Relaxed structures: amorphous SiO2/HfO2 with an oxide layer of 50% Gd and 50% Po

Each slab has the added oxide between SiO2 below and HfO2 above. Learned potentials melted, quenched and relaxed it. DFT then relaxed only its middle, for up to 12 steps.

A slab (Gd4Hf24O110Po4Si24), relaxed in r2SCAN:
166
Lattice="10.5 0 0 0 10.5 0 0 0 29" pbc="T T F"
O 7.008 1.477 5.103
O 7.602 4.289 5.136
O 7.91 9.407 5.188
O 3.692 1.853 5.303
O 3.615 4.779 5.404
O 8.846 6.849 5.361
O 2.352 7.379 5.479
O 5.194 10.15 5.507
O 0.074 8.82 5.711
Si 6.789 10.482 5.747
O 2.514 9.981 5.805
Si 7.038 2.917 5.873
Si 9.007 8.393 5.914
Si 7.943 5.652 6.008
Si 3.836 0.393 6.057
Si 3.943 3.288 6.058
Si 2.973 6.073 6.226
Si 1.629 8.667 6.199
O 6.534 6.389 6.321
O 5.534 3.272 6.413
O 8.116 2.613 7.039
O 1.665 5.462 6.977
O 4.109 6.675 7.232
O 2.869 3.189 7.287
O 8.678 5.124 7.372
O 6.96 10.434 7.368
O 8.649 8.45 7.513
O 0.127 3.354 7.591
O 3.984 0.674 7.663
Si 5.672 6.67 7.652
Si 1.584 4.051 7.755
O 1.655 8.47 7.826
Si 9.042 3.619 7.887
O 6.181 8.06 8.348
Si 7.398 9.168 8.288
O 5.913 5.393 8.62
O 10.258 9.768 9.139
Si 3.758 0.152 9.184
Si 1.276 9.249 9.196
O 1.744 4.31 9.348
O 2.145 0.108 9.416
O 8.639 3.575 9.444
O 4.145 9.083 9.495
O 7.765 9.664 9.76
O 4.574 1.008 10.249
Si 5.59 5.505 10.261
Si 9.22 10.193 10.271
O 9.275 1.295 10.395
O 1.324 8.235 10.442
O 4.135 4.767 10.47
O 6.73 1.974 10.557
Si 8.238 2.527 10.615
Si 2.524 4.569 10.726
O 5.444 7.08 10.655
Si 4.684 8.474 10.902
O 6.614 4.842 11.321
Si 5.83 0.837 11.38
O 1.967 5.934 11.4
O 5.571 9.628 11.636
Si 1.975 7.509 11.721
O 9.5 9.553 11.732
O 2.338 3.376 11.792
O 3.453 8.145 11.914
O 8.66 3.199 12.036
O 7.392 0.465 12.406
Po 8.65 5.143 12.592
O 5.099 1.398 12.76
Po 4.764 3.639 12.949
Si 8.821 10.412 12.953
O 1.122 7.743 13.088
Gd 1.115 2.566 13.449
O 9.868 1.055 13.46
O 10.247 4.333 13.632
O 4.7 5.644 13.627
O 6.534 3.532 13.964
Gd 5.958 10.14 14.079
O 3.354 2.922 14.322
O 8.421 9.511 14.26
O 6.088 7.937 14.389
O 8.404 5.865 14.516
Si 4.975 6.789 14.739
O 1.717 0.712 14.852
O 3.554 7.644 14.927
Po 1.567 7.614 15.091
O 7.19 1.179 15.221
O 1.344 5.685 15.249
Si 6.949 2.791 15.361
Gd 9.416 1.03 15.696
Hf 9.901 4.803 15.673
O 8.436 3.313 15.753
Gd 8.107 7.939 15.889
O 4.551 0.016 15.951
Po 3.093 1.585 15.973
O 0.504 3.01 16.039
O 5.452 6.198 16.164
O 5.792 3.005 16.474
O 9.839 6.689 16.603
O 9.655 9.547 16.747
O 6.557 8.488 17.466
O 1.563 1.081 17.879
O 9.627 4.547 17.904
Hf 5.264 9.944 17.944
O 9.541 1.434 17.964
O 1.639 4.749 18.037
O 4.038 8.249 17.993
O 4.191 1.33 18.127
Hf 5.431 6.62 18.086
O 1.208 8.207 18.124
Hf 0.49 2.973 18.211
O 4.538 4.663 18.239
Hf 5.547 2.857 18.442
Hf 0.422 6.34 18.396
Hf 0.252 10.017 18.373
O 6.686 0.781 18.593
O 7.132 5.904 18.698
O 7.213 3.131 19.466
Hf 8.345 1.334 19.583
Hf 3.052 4.728 19.588
Hf 8.431 4.777 19.572
Hf 2.871 8.226 19.627
Hf 2.911 1.158 19.664
O 1.9 2.922 19.681
O 1.918 6.448 19.834
O 1.804 9.977 19.854
O 4.398 9.966 19.914
O 9.538 10.181 19.929
O 9.71 2.978 20.001
O 9.731 6.308 19.964
O 4.418 6.562 19.979
O 4.363 2.934 20.105
O 3.228 1.249 21.68
O 8.478 1.232 21.68
O 3.229 4.743 21.673
O 8.478 4.732 21.674
O 8.478 8.235 21.678
O 3.228 8.251 21.677
O 0.508 1.242 21.875
O 5.758 1.24 21.873
O 0.507 4.739 21.875
O 5.757 4.74 21.869
O 0.506 8.244 21.877
O 5.757 8.243 21.871
Hf 4.642 2.99 22.159
Hf 9.893 2.989 22.161
Hf 4.646 6.491 22.155
Hf 9.896 6.489 22.16
Hf 4.641 9.992 22.162
Hf 9.892 9.991 22.164
Hf 1.978 1.244 23.267
Hf 7.227 1.235 23.264
Hf 1.983 4.742 23.262
Hf 7.23 4.734 23.259
Hf 1.98 8.245 23.264
Hf 7.229 8.235 23.262
O 3.276 2.998 23.635
O 8.523 2.983 23.632
O 3.279 6.495 23.628
O 8.527 6.479 23.633
O 3.274 9.996 23.637
O 8.522 9.98 23.638
O 0.833 2.994 23.692
O 6.081 2.988 23.686
O 0.838 6.494 23.686
O 6.085 6.488 23.683
O 0.831 9.997 23.693
O 6.08 9.988 23.69

A slab (Gd4Hf24O110Po4Si24), relaxed in r2SCAN:
166
Lattice="10.5 0 0 0 10.5 0 0 0 30" pbc="T T F"
O 9.705 2.914 5.541
O 0.666 5.363 5.459
O 2.442 7.147 5.828
O 4.953 0.424 5.899
O 10.183 0.298 5.968
O 7.594 1.298 5.979
O 0.193 8.203 6.065
O 2.316 9.972 6.066
Si 9.18 1.547 6.317
Si 10.303 4.247 6.274
O 4.221 5.457 6.307
Si 0.956 6.766 6.282
O 5.508 2.968 6.435
O 4.506 8.368 6.527
Si 0.749 9.684 6.531
Si 6.073 1.426 6.581
O 6.653 5.391 6.572
Si 3.874 9.891 6.602
O 9.153 5.271 6.733
Si 3.725 6.947 6.764
Si 5.353 4.503 6.952
O 0.578 3.699 7.596
Si 7.882 5.614 7.578
O 9.308 1.839 7.916
O 0.909 6.389 7.881
O 6.154 0.969 8.147
O 7.91 7.113 8.228
O 0.769 9.697 8.164
O 3.804 10.355 8.166
O 3.369 6.848 8.361
O 5.13 4.514 8.573
Si 10.492 2.656 8.691
O 7.689 4.542 8.799
Si 4.909 0.551 9.116
O 1.204 1.643 9.069
Si 2.011 6.292 9.067
Si 6.316 4.197 9.647
Si 8.336 7.958 9.641
Si 0.901 8.946 9.61
O 9.913 8.311 9.805
O 7.739 9.476 9.799
O 3.753 1.51 9.864
O 1.752 7.642 9.944
O 10.256 3.381 10.123
Si 2.208 1.11 10.215
O 5.271 9.948 10.195
O 6.388 2.715 10.322
O 2.115 5.225 10.277
O 1.649 10.101 10.496
O 5.909 5.201 10.794
Po 8.651 0.529 10.937
O 7.814 7.079 10.901
O 4.429 7.356 11.389
O 1.711 1.974 11.525
Si 0.407 2.984 11.604
Si 2.214 5.385 11.929
Si 5.074 5.959 11.915
O 6.962 0.833 12.029
Si 6.15 2.326 11.959
Po 5.434 9.083 11.987
O 3.773 5.004 12.345
O 9.6 10.002 12.253
O 4.658 2.047 12.374
O 9.643 2.422 12.382
O 1.21 4.178 12.418
Si 7.766 6.855 12.551
O 6.848 3.422 12.844
O 1.824 6.629 12.845
O 3.902 9.847 12.878
O 8.873 5.836 13.023
O 6.217 6.369 12.987
O 7.799 8.341 13.195
Gd 3.184 2.716 13.746
Gd 8.611 3.861 13.929
O 0.618 8.48 14.165
Hf 9.359 9.2 14.171
Si 1.562 7.195 14.368
O 1.894 1.238 14.828
O 9.802 0.382 15.042
O 10.367 2.967 15.1
O 2.877 7.622 15.195
Po 3.761 10.018 15.189
O 0.706 6.104 15.254
Si 0.423 1.468 15.44
O 3.527 3.923 15.427
O 4.865 1.322 15.452
O 5.348 8.791 15.581
O 7.767 2.593 15.801
O 8.617 8.095 15.787
O 8.722 5.021 16.054
Hf 6.226 1.894 16.813
Po 9.928 6.418 16.812
Hf 6.866 8.395 16.842
Hf 9.394 3.234 16.966
Si 3.643 3.886 17.025
O 6.98 0.035 17.108
O 0.402 1.64 17.117
O 6.146 6.525 17.115
Gd 3.863 7.226 17.205
O 3.167 10.02 17.158
O 5.282 3.74 17.432
O 0.15 4.631 17.728
O 3.03 5.226 17.674
O 3.04 2.639 17.877
Hf 2.114 0.791 18.235
O 7.871 3.332 18.275
O 5.315 8.726 18.41
Hf 6.444 5.142 18.606
O 8.052 8.631 18.566
O 0.982 9.806 18.722
O 5.653 1.429 18.883
O 8.109 5.952 19.185
O 2.735 7.282 19.183
Hf 6.907 10.328 19.163
Gd 1.428 5.034 19.571
O 0.05 6.872 19.648
O 5.19 6.165 19.658
O 8.301 1.012 19.798
O 2.996 1.144 19.968
Hf 1.289 8.491 20.087
Hf 4.332 2.489 20.162
Hf 8.305 2.901 20.237
Hf 8.672 7.607 20.168
Hf 4.64 7.979 20.167
O 6.433 3.736 20.506
O 10.004 3.864 20.56
O 3.12 3.975 20.599
O 6.465 9.027 20.684
O 9.914 9.074 20.734
O 3.095 9.151 20.749
O 1.242 2.596 22.297
O 4.745 2.593 22.293
O 8.244 2.597 22.292
O 1.251 7.846 22.279
O 4.745 7.845 22.29
O 8.244 7.847 22.283
O 1.25 5.121 22.481
O 4.748 5.121 22.482
O 8.248 5.124 22.48
O 1.248 10.376 22.476
O 4.749 10.372 22.489
O 8.246 10.374 22.483
Hf 2.998 4.005 22.776
Hf 6.498 4.007 22.771
Hf 9.997 4.009 22.777
Hf 2.997 9.258 22.768
Hf 6.498 9.259 22.773
Hf 9.998 9.262 22.762
Hf 1.247 1.341 23.877
Hf 4.748 1.344 23.878
Hf 8.248 1.346 23.876
Hf 1.251 6.598 23.865
Hf 4.749 6.592 23.873
Hf 8.249 6.597 23.868
O 6.495 2.638 24.247
O 2.992 7.89 24.243
O 6.501 7.887 24.245
O 9.999 7.892 24.233
O 2.994 0.195 24.297
O 6.5 0.196 24.304
O 10 0.198 24.293
O 2.997 2.638 24.252
O 9.991 2.641 24.254
O 3 5.447 24.298
O 6.499 5.446 24.296
O 10 5.452 24.295

A slab (Gd4Hf24O110Po4Si24), relaxed in r2SCAN:
166
Lattice="10.5 0 0 0 10.5 0 0 0 30" pbc="T T F"
O 9.567 7.525 5.349
O 6.724 8.22 5.328
O 1.742 6.793 5.805
O 4.538 7.1 5.849
Si 8.147 7.855 6.117
Si 0.199 6.823 6.328
Si 5.357 8.448 6.266
O 7.968 3.675 6.498
O 10.166 5.298 6.577
Si 3.17 6.574 6.577
O 4.016 9.436 6.609
O 6.979 1.038 6.79
O 5.403 3.307 6.778
O 3.407 5.007 6.829
O 8.493 9.266 6.899
O 7.877 6.436 6.962
Si 6.842 2.643 7.126
Si 8.683 5.002 7.183
O 6.141 8.973 7.623
Si 7.304 10.127 7.611
Si 4.506 4.257 7.745
O 0.11 7.643 7.73
O 3.148 7.397 7.982
Si 3.329 9.028 8.057
O 1.824 9.548 8.306
O 6.963 2.756 8.736
O 5.345 5.358 8.658
O 3.683 3.305 8.756
O 8.854 4.557 8.757
Si 0.592 8.653 8.893
O 7.638 0.006 9.138
O 9.391 1.949 9.383
O 4.172 9.455 9.373
O 10.077 9.801 9.377
Si 8.34 3.203 9.53
Si 9.036 0.421 9.823
O 1.04 7.704 10.136
Si 5.262 5.871 10.222
Si 3.459 3.46 10.364
O 1.889 3.486 10.637
O 4.852 7.387 10.648
O 6.775 5.764 10.796
O 9.352 6.323 10.793
Si 4.618 8.986 10.836
O 4.202 4.847 10.888
O 8.198 3.28 11.163
O 4.098 2.266 11.274
Si 0.342 6.805 11.285
O 8.556 0.252 11.371
O 5.88 9.87 11.369
Si 7.938 6.613 11.52
O 7.755 8.212 11.479
O 0.149 2.244 11.816
O 1.092 5.456 11.771
O 3.421 9.346 11.912
Si 7.405 9.709 11.914
Si 1.002 3.762 12.018
Si 9.222 2.788 12.372
O 0.079 7.762 12.592
O 9.983 4.105 12.99
O 7.967 6.198 13.105
Po 3.711 2.057 13.322
O 2.147 3.483 13.267
O 2.688 6.971 13.386
O 8.402 2.021 13.545
O 7.462 10.016 13.505
Po 2.901 8.84 13.805
O 4.704 3.65 13.935
Po 9.857 6.385 14.072
Si 7.688 0.826 14.424
O 4.837 8.576 14.353
Gd 3.223 5.261 14.546
Po 6.868 4.44 14.809
O 5.516 6.011 14.765
O 6.305 1.466 14.994
O 2.734 0.99 15.115
O 9.559 7.862 15.36
Si 5.165 7.456 15.527
O 1.05 5.388 15.639
O 8.472 5.33 15.693
O 8.412 0.52 15.86
O 0.513 2.756 16.169
O 3.719 7.009 16.173
O 6.127 3.707 16.533
O 2.985 3.999 16.505
Si 1.354 4.072 16.528
O 6.345 7.931 16.46
Si 3.045 0.716 16.696
O 3.368 9.631 16.849
Gd 9.887 9.487 16.913
Hf 6.737 1.569 17.025
O 4.384 1.587 17.107
O 0.98 7.95 17.189
Gd 9.898 6.333 17.293
O 8.355 2.745 17.718
O 1.785 0.973 17.799
Hf 2.85 8.002 17.877
Hf 10.326 2.296 17.999
Hf 4.383 3.527 17.961
O 8.643 8.107 18.023
O 0.81 4.337 18.076
O 6.512 10.447 18.233
Hf 6.671 8.461 18.351
O 9.612 0.501 18.584
O 5.947 2.491 18.748
O 4.8 7.713 18.735
O 5.462 4.98 18.922
O 8.742 5.37 18.913
O 2.174 6.363 19.244
O 3.12 2.939 19.322
Hf 7.318 3.987 19.286
O 2.095 9.148 19.436
O 0.582 2.396 19.882
Hf 1.901 0.64 20.008
Hf 1.817 4.398 20.053
O 6.987 7.48 20.142
Gd 5.637 0.982 20.337
O 7.866 2.401 20.384
Hf 8.992 0.803 20.54
Hf 5.082 6.479 20.458
O 10.321 7.735 20.501
Hf 8.793 6.568 20.555
O 3.64 0.29 20.844
Hf 1.824 7.614 20.816
O 7.37 10.251 20.933
O 3.588 5.007 20.994
O 0.22 5.084 20.989
O 7.195 5.053 20.996
O 0.294 10.434 21.015
O 3.769 7.754 21.142
O 1.943 1.073 22.608
O 5.455 1.074 22.605
O 8.948 1.08 22.605
O 1.952 6.323 22.6
O 5.446 6.325 22.603
O 8.947 6.328 22.6
O 1.949 3.793 22.796
O 5.448 3.795 22.793
O 8.948 3.8 22.8
O 1.946 9.046 22.797
O 5.447 9.047 22.802
O 8.947 9.05 22.796
Hf 0.199 4.912 23.083
Hf 3.698 4.911 23.083
Hf 7.197 4.914 23.083
Hf 0.197 10.165 23.089
Hf 3.697 10.16 23.088
Hf 7.197 10.166 23.09
Hf 1.947 2.326 24.191
Hf 5.449 2.328 24.187
Hf 8.947 2.327 24.192
Hf 1.946 7.573 24.186
Hf 5.446 7.574 24.189
Hf 8.946 7.578 24.185
O 0.195 1.032 24.566
O 3.7 1.031 24.558
O 7.201 1.033 24.565
O 0.199 3.475 24.614
O 3.698 3.473 24.613
O 7.195 3.476 24.612
O 0.199 6.281 24.554
O 3.698 6.279 24.558
O 7.196 6.282 24.557
O 0.195 8.723 24.613
O 3.694 8.721 24.616
O 7.197 8.724 24.615

A slab (Gd4Hf24O110Po4Si24), relaxed in r2SCAN:
166
Lattice="10.5 0 0 0 10.5 0 0 0 30" pbc="T T F"
O 8.241 4.316 5.464
O 5.349 4.508 5.596
O 0.232 5.026 5.583
O 10.277 2.437 5.985
O 2.716 5.594 5.997
O 0.695 7.567 6.053
Si 9.689 3.949 6.169
O 0.072 10.287 6.232
Si 6.854 4.629 6.278
O 8.18 1.117 6.426
Si 1.188 6.043 6.401
O 2.595 9.152 6.412
Si 3.985 4.705 6.522
O 5.634 1.477 6.645
Si 0.996 9.025 6.72
Si 9.772 1.103 6.784
O 3.477 3.138 6.76
O 6.851 6.189 6.788
O 5.046 8.304 7.225
Si 7.044 1.832 7.34
O 6.988 3.467 7.43
Si 4.295 1.884 7.457
Si 3.743 9.258 7.561
Si 5.669 6.847 7.728
O 3.729 0.395 7.775
O 9.613 4.097 7.796
O 4.532 5.652 7.772
O 0.929 5.877 8.011
O 0.747 9.041 8.331
O 9.845 1.242 8.435
O 8.09 8.945 8.666
O 7.288 1.22 8.836
O 4.702 2.615 8.842
Si 10.188 5.199 8.835
O 3.22 8.6 8.954
O 8.946 6.193 9.119
O 6.398 7.083 9.153
Si 7.968 7.466 9.45
Si 1.686 8.735 9.601
Si 7.652 10.28 9.563
O 3.134 4.802 9.878
Si 10.346 0.709 9.999
Si 4.16 3.544 10.132
O 0.489 4.844 10.181
O 1.608 7.279 10.316
O 1.159 10.138 10.346
O 6.358 9.723 10.399
O 8.959 0.03 10.513
Si 1.863 5.648 10.544
O 0.16 1.963 10.965
O 5.433 3.914 11.029
O 8.406 7.744 10.964
O 3.316 2.493 11.1
Po 4.794 0.209 11.324
O 8.011 3.617 11.543
O 6.349 1.462 11.633
Si 6.575 3.085 11.925
O 2.054 5.555 12.118
O 4.492 8.979 12.407
Si 0.216 2.475 12.522
Si 3.184 2.429 12.749
Po 7.95 8.377 12.821
O 10.482 3.989 12.896
O 1.692 2.009 13.1
O 4.179 1.238 13.213
O 7.373 6.589 13.225
O 4.002 6.537 13.43
O 9.82 8.267 13.407
O 9.797 1.561 13.519
O 6.438 3.329 13.546
O 3.514 3.845 13.505
Gd 8.467 4.692 13.469
Si 2.896 5.371 13.455
Si 4.116 8.133 13.763
O 5.516 8.237 14.616
O 2.824 8.633 14.608
O 1.931 5.503 14.755
O 7.949 0.7 14.908
Si 9.202 1.788 14.995
Gd 0.394 7.378 15.068
O 9.346 5.972 15.238
O 8.763 3.295 15.344
Po 5.827 1.856 15.365
Po 1.809 3.731 16.114
Si 5.901 7.766 16.124
O 10.017 1.228 16.318
O 5.919 3.542 16.412
O 9.969 8.92 16.439
O 4.123 1.243 16.549
O 7.245 8.581 16.453
O 6.109 6.225 16.566
Gd 2.854 9.794 16.571
Hf 8.374 10.135 16.581
O 3.288 4.793 16.985
Gd 8.816 4.957 17.017
O 4.663 8.393 17.003
O 6.685 0.956 17.139
O 0.696 4.999 17.139
O 1.608 7.683 17.428
Hf 5.323 4.807 17.824
O 1.708 2.624 17.988
O 1.225 10.311 18.141
Hf 2.226 5.981 18.339
O 9.309 3.069 18.39
O 9.435 6.802 18.427
Hf 0.007 8.572 18.446
Hf 0.067 1.482 18.539
O 9.101 10.325 18.502
Hf 5.169 1.168 18.623
O 3.769 10.117 18.595
O 4.145 6.323 18.727
O 4.453 3.175 18.848
O 7.096 4.65 18.84
Hf 4.963 8.256 19.052
O 6.219 9.874 19.248
O 6.501 7.216 19.584
O 6.764 1.736 19.829
Hf 2.67 2.929 19.912
O 2.055 4.792 19.871
Hf 8.114 3.253 19.974
Hf 8.262 6.697 20.05
O 1.216 8.521 20.015
Hf 2.409 10.084 20.121
Hf 7.875 10.432 20.145
O 1.326 1.425 20.173
O 8.96 8.577 20.449
O 3.937 1.337 20.503
O 9.229 1.488 20.49
O 9.087 4.934 20.614
O 3.889 8.627 20.619
O 2.729 3.234 22.182
O 7.978 3.228 22.183
O 2.728 6.729 22.182
O 7.977 6.731 22.182
O 2.727 10.228 22.181
O 7.977 10.23 22.183
O 0.008 3.229 22.378
O 5.256 3.229 22.38
O 0.006 6.725 22.379
O 5.256 6.731 22.377
O 0.004 10.228 22.378
O 5.257 10.23 22.379
Hf 4.145 1.479 22.663
Hf 9.393 1.479 22.664
Hf 4.143 4.98 22.665
Hf 9.393 4.977 22.665
Hf 4.143 8.48 22.664
Hf 9.392 8.476 22.664
Hf 1.481 3.228 23.768
Hf 6.73 3.229 23.769
Hf 1.48 6.726 23.768
Hf 6.729 6.729 23.767
Hf 1.479 10.227 23.765
Hf 6.731 10.229 23.769
O 2.777 1.48 24.134
O 8.027 1.482 24.14
O 2.776 4.982 24.14
O 8.024 4.98 24.137
O 2.777 8.479 24.139
O 8.028 8.479 24.14
O 0.335 1.479 24.191
O 5.585 1.479 24.194
O 0.334 4.977 24.195
O 5.583 4.981 24.192
O 0.336 8.477 24.189
O 5.586 8.482 24.191

A slab (Gd4Hf24O110Po4Si24), relaxed in r2SCAN:
166
Lattice="10.5 0 0 0 10.5 0 0 0 30" pbc="T T F"
O 6.974 1.133 5.491
O 1.548 0.157 5.715
O 4.211 0.313 5.671
O 9.504 0.503 5.681
O 8.792 3.213 5.681
Si 8.408 1.641 6.079
O 10.424 8.464 6.209
Si 5.689 0.572 6.341
O 9.564 5.928 6.329
Si 2.854 0.858 6.387
Si 0.152 10.073 6.374
O 3.076 2.492 6.462
Si 8.686 4.574 6.626
O 7.142 5.053 6.607
O 6.045 9.573 6.836
Si 9.586 7.378 7.106
O 4.683 4.481 7.224
O 8.088 7.968 7.205
O 5.433 1.809 7.378
Si 4.251 2.934 7.524
O 8.391 1.663 7.714
Si 5.97 5.375 7.671
Si 6.633 8.383 7.748
O 5.741 6.997 7.75
O 2.651 0.529 7.997
O 0.215 10.229 8.01
O 0.504 2.255 8.052
O 9.149 4.119 8.12
Si 9.465 2.589 8.516
Si 1.196 0.878 8.631
O 10.138 7.206 8.639
O 3.826 2.789 9.063
O 6.43 4.784 9.107
O 6.766 9.087 9.191
O 9.358 2.268 10.101
O 1.112 0.945 10.235
Si 10.43 6.949 10.211
O 0.414 5.374 10.271
Si 3.848 3.067 10.611
Si 6.375 4.539 10.74
Si 6.237 9.423 10.669
O 2.895 4.349 10.827
O 8.921 7.119 10.908
O 5.334 0.218 11.037
O 5.397 3.272 11.043
O 1.015 7.835 10.981
Si 0.07 1.844 11.103
O 5.267 8.219 11.114
Si 1.38 4.644 11.327
O 5.515 5.719 11.404
O 3.316 1.817 11.473
O 7.713 4.307 11.646
O 7.605 9.415 11.57
O 0.73 3.191 11.722
Si 4.105 0.526 12.09
Si 8.268 8.011 12.069
Si 5.409 7.076 12.243
O 10.091 0.977 12.37
O 3.05 9.909 12.576
O 1.525 5.499 12.675
O 6.975 7.301 12.852
Gd 1.976 7.801 12.964
O 4.178 7.127 13.243
O 9.407 8.24 13.182
Si 8.085 4.069 13.255
O 4.634 1.151 13.531
O 8.215 2.439 13.513
O 9.471 4.764 13.74
Si 9.433 1.417 13.811
Po 4.622 3.725 14.161
O 6.861 4.637 14.181
O 2.558 3.26 14.386
O 0.889 9.387 14.446
Gd 2.313 0.838 14.54
Hf 0.916 4.515 14.454
Si 9.805 9.108 14.509
O 8.924 10.492 14.457
O 0.144 2.053 14.693
O 1.452 6.368 15.066
Po 5.668 10.203 15.12
Po 7.61 6.741 15.388
O 4.503 5.256 15.606
O 5.181 2.65 15.672
O 9.283 8.108 15.716
O 3.811 9.91 15.676
O 6.111 8.063 15.773
O 0.342 4.201 16.35
Po 3.712 6.984 16.498
O 1.807 1.077 16.621
O 8.737 1.652 16.731
O 6.27 0.469 16.823
Hf 0.108 2.243 16.995
Gd 0.228 6.502 17.044
O 8.21 5.901 17.159
Gd 5.544 4.106 17.456
Si 7.498 1.17 17.67
O 2.317 6.183 17.725
O 4.829 6.274 17.981
O 0.624 8.47 18.144
Hf 1.971 10.129 18.151
O 0.187 0.619 18.32
O 6.963 2.553 18.363
O 3.845 3.576 18.51
O 3.329 8.532 18.59
O 7.797 0.144 18.829
O 0.013 3.058 18.881
O 7.189 7.85 18.9
O 10.279 6.071 19.219
O 3.333 0.705 19.281
Hf 8.064 6.137 19.306
O 6.498 4.88 19.442
Hf 3.325 6.276 19.598
Hf 3.448 2.606 20.098
Hf 0.168 8.18 20.112
Hf 10.429 0.941 20.211
Hf 7.401 9.233 20.22
O 1.468 9.86 20.216
Hf 7.178 3.209 20.32
O 2.269 4.656 20.272
Hf 0.251 4.28 20.362
Hf 3.813 9.296 20.414
O 9.397 9.76 20.475
O 5.576 9.963 20.549
O 8.73 4.574 20.559
O 1.896 7.286 20.731
O 4.692 7.312 20.653
O 8.781 1.969 20.813
O 1.545 2.123 20.826
O 5.327 2.381 20.79
O 8.771 7.391 20.806
O 0.04 3.365 22.408
O 3.533 3.365 22.405
O 7.044 3.363 22.408
O 0.039 8.613 22.401
O 3.536 8.613 22.4
O 7.044 8.613 22.402
O 0.037 0.837 22.603
O 3.535 0.836 22.6
O 7.041 0.835 22.598
O 0.036 6.084 22.601
O 3.539 6.085 22.601
O 7.037 6.083 22.597
Hf 5.287 1.95 22.884
Hf 1.786 1.952 22.892
Hf 8.789 1.954 22.89
Hf 1.786 7.199 22.883
Hf 5.288 7.2 22.885
Hf 8.788 7.201 22.883
Hf 0.036 4.614 23.994
Hf 3.536 4.613 23.992
Hf 7.037 4.616 23.991
Hf 0.037 9.861 23.988
Hf 3.536 9.861 23.987
Hf 7.039 9.864 23.987
O 1.786 0.507 24.418
O 5.288 0.509 24.41
O 8.787 0.511 24.417
O 1.789 3.317 24.368
O 5.284 3.318 24.356
O 8.792 3.319 24.367
O 1.786 5.761 24.415
O 5.289 5.761 24.418
O 8.783 5.762 24.415
O 1.79 8.564 24.357
O 5.288 8.568 24.356
O 8.79 8.568 24.358
